Relaxed surfaces of Cd3Se2Te (P3m1)

Miller indices refer to the conventional cell with roughly a = 4.4 Å, c = 21.6 Å. A slab's termination, or an adsorbate's site, needn't be the most stable one. Unless it was free, the lattice is the bulk crystal's, which may come from another functional.

A (11-20) slab (30 Cd, 20 Se and 10 Te atoms), relaxed in r2SCAN+rVV10:
60
Lattice="7.6424 0 0 0 21.636 0 0 0 23.2047" pbc="T T F"
Te 7.437 11.415 6.749
Te 7.428 18.781 6.749
Se 2.658 7.73 7.132
Se 2.63 15.062 7.123
Se 2.644 0.771 7.169
Se 7.529 4.254 7.16
Cd 2.091 10.193 7.597
Cd 2.06 17.52 7.591
Cd 0.413 13.9 7.758
Cd 0.413 21.261 7.775
Cd 2.111 3.18 7.864
Cd 0.436 6.658 7.852
Cd 6.446 10.529 9.215
Cd 6.455 17.819 9.194
Te 3.816 11.529 9.307
Te 3.819 18.815 9.303
Cd 3.817 0.028 9.392
Se 6.38 0.812 9.435
Cd 6.395 3.49 9.396
Se 3.854 4.349 9.443
Cd 3.818 7.032 9.38
Se 6.372 7.863 9.434
Cd 3.824 14.389 9.36
Se 6.404 15.147 9.398
Se 2.558 0.85 11.602
Cd 2.564 3.526 11.602
Se 0.012 4.35 11.602
Cd 0.005 7.027 11.602
Se 2.561 7.834 11.602
Cd 2.598 10.497 11.602
Te 7.612 11.517 11.602
Cd 0.026 14.366 11.602
Se 2.587 15.149 11.602
Cd 2.602 17.804 11.602
Te 7.606 18.785 11.602
Cd 0.021 21.627 11.602
Cd 3.817 0.028 13.813
Se 6.38 0.812 13.77
Cd 6.395 3.49 13.809
Se 3.854 4.349 13.761
Cd 3.818 7.032 13.825
Se 6.372 7.863 13.771
Cd 3.824 14.389 13.845
Se 6.404 15.147 13.807
Te 3.816 11.529 13.898
Te 3.819 18.815 13.902
Cd 6.446 10.529 13.99
Cd 6.455 17.819 14.011
Cd 2.111 3.18 15.341
Cd 0.436 6.658 15.352
Cd 0.413 13.9 15.447
Cd 0.413 21.261 15.429
Cd 2.091 10.193 15.607
Cd 2.06 17.52 15.614
Se 2.644 0.771 16.036
Se 7.529 4.254 16.045
Se 2.658 7.73 16.072
Se 2.63 15.062 16.081
Te 7.437 11.415 16.456
Te 7.428 18.781 16.455

A (10-10) slab (18 Cd, 12 Se and 6 Te atoms), relaxed in r2SCAN+rVV10 with the first 12 atoms held:
36
Lattice="4.4123 0 0 0 21.636 0 0 0 23.2961" pbc="T T F"
Se 2.206 4.249 11.011
Cd 2.206 6.899 11.011
Te 2.206 11.436 11.011
Cd 2.206 14.26 11.011
Te 2.206 18.804 11.011
Cd 2.206 21.629 11.011
Se 0 0.799 12.285
Cd 0 3.449 12.285
Se 0 7.699 12.285
Cd 0 10.338 12.285
Se 0 15.067 12.285
Cd 0 17.707 12.285
Te 0 11.317 6.766
Te 0 18.566 6.769
Se 0 4.112 7.166
Cd 0 13.795 7.867
Cd 0 21.044 7.856
Cd 0 6.512 7.959
Cd 2.206 10.577 8.313
Cd 2.206 17.858 8.335
Cd 2.206 3.448 8.447
Se 2.206 0.723 8.468
Se 2.206 7.83 8.517
Se 2.206 15.108 8.5
Se 0 4.218 14.809
Cd 0 14.246 14.836
Cd 0 21.608 14.836
Cd 0 6.925 14.852
Te 0 11.344 14.939
Te 0 18.712 14.945
Cd 2.206 2.94 15.375
Cd 2.206 17.191 15.547
Cd 2.206 9.834 15.565
Se 2.206 0.545 16.16
Se 2.206 7.402 16.21
Se 2.206 14.757 16.182

A (11-21) slab (30 Cd, 20 Se and 10 Te atoms), relaxed in r2SCAN+rVV10 with the first 23 atoms held:
60
Lattice="7.6424 0 0 3.8212 21.7482 0 0 0 25.0674" pbc="T T F"
Te 3.821 11.154 10.546
Cd 3.821 13.963 10.832
Se 6.369 14.766 10.914
Cd 6.369 17.392 11.182
Te 3.821 18.484 11.293
Cd 3.821 21.293 11.58
Se 2.547 0.347 11.661
Cd 2.547 2.984 11.93
Se 7.642 3.779 12.011
Cd 7.642 6.415 12.28
Se 2.547 7.212 12.361
Cd 2.547 9.838 12.629
Te 7.642 10.93 12.74
Cd 7.642 13.739 13.027
Se 10.19 14.542 13.109
Cd 10.19 17.168 13.377
Te 7.642 18.26 13.488
Cd 7.642 21.069 13.774
Se 6.369 0.123 13.856
Cd 6.369 2.76 14.125
Se 3.821 3.555 14.206
Cd 3.821 6.192 14.475
Se 6.369 6.988 14.556
Se 2.699 0.714 7.246
Se 7.622 4.083 7.614
Se 2.637 7.664 7.884
Te 7.447 11.366 7.908
Cd 0.413 0.45 8.115
Cd 2.32 3.133 8.174
Cd 8.087 6.48 8.51
Cd 2.108 10.087 8.647
Se 2.642 14.954 8.699
Te 7.328 18.439 8.686
Cd 8.057 13.749 9.165
Cd 7.448 21.079 9.427
Cd 9.684 17.326 9.506
Se 6.105 0.551 9.63
Cd 6.361 3.255 9.772
Se 3.882 4.141 9.936
Cd 3.824 6.842 10.063
Se 6.4 7.531 10.202
Cd 6.474 10.236 10.278
Cd 6.42 9.646 14.989
Te 3.827 10.724 14.961
Cd 3.88 13.614 15.251
Se 6.434 14.392 15.274
Cd 4.201 20.472 15.391
Cd 2.056 2.222 15.668
Te 3.773 17.8 15.811
Cd 6.53 17.084 15.916
Cd 8.128 5.719 16.041
Se 6.459 21.524 16.07
Se 7.492 3.273 16.437
Cd 2.109 9.255 16.559
Se 2.699 6.75 16.782
Cd 8.052 12.932 16.761
Te 7.431 10.337 17.503
Se 2.662 13.935 17.533
Cd 9.509 16.378 17.544
Te 7.487 17.889 18.318

A (10-11) slab (18 Cd, 12 Se and 6 Te atoms), relaxed in r2SCAN+rVV10 with the first 15 atoms held:
36
Lattice="4.4123 0 0 2.2062 21.9709 0 0 0 26.2411" pbc="T T F"
Cd 4.412 21.299 10.953
Se 2.206 14.616 11.066
Cd 2.206 17.215 11.525
Se 2.206 3.519 11.693
Cd 2.206 6.129 12.154
Se 2.206 21.871 12.347
Cd 4.412 2.511 12.808
Te 2.206 10.597 12.943
Cd 2.206 13.378 13.434
Se 4.412 6.696 13.548
Cd 4.412 9.295 14.007
Te 2.206 17.853 14.225
Cd 2.206 20.634 14.716
Se 4.412 13.952 14.829
Cd 4.412 16.551 15.288
Se 4.412 3.8 7.956
Se 2.206 0.146 8.41
Te 4.412 11.129 8.752
Cd 2.206 20.56 8.865
Cd 2.206 2.875 9.061
Cd 4.412 6.053 9.132
Se 2.206 7.356 9.79
Te 4.412 18.544 9.985
Cd 2.206 10.103 10.157
Cd 4.412 13.386 10.234
Se 4.412 2.896 15.411
Cd 2.206 1.546 15.776
Cd 4.412 5.545 15.982
Se 4.412 21.028 16.105
Te 4.412 9.898 16.777
Cd 2.206 8.308 17.162
Cd 4.412 12.807 17.282
Se 2.206 5.794 17.384
Te 4.412 17.284 17.995
Cd 2.206 15.66 18.295
Se 2.206 13.118 18.627
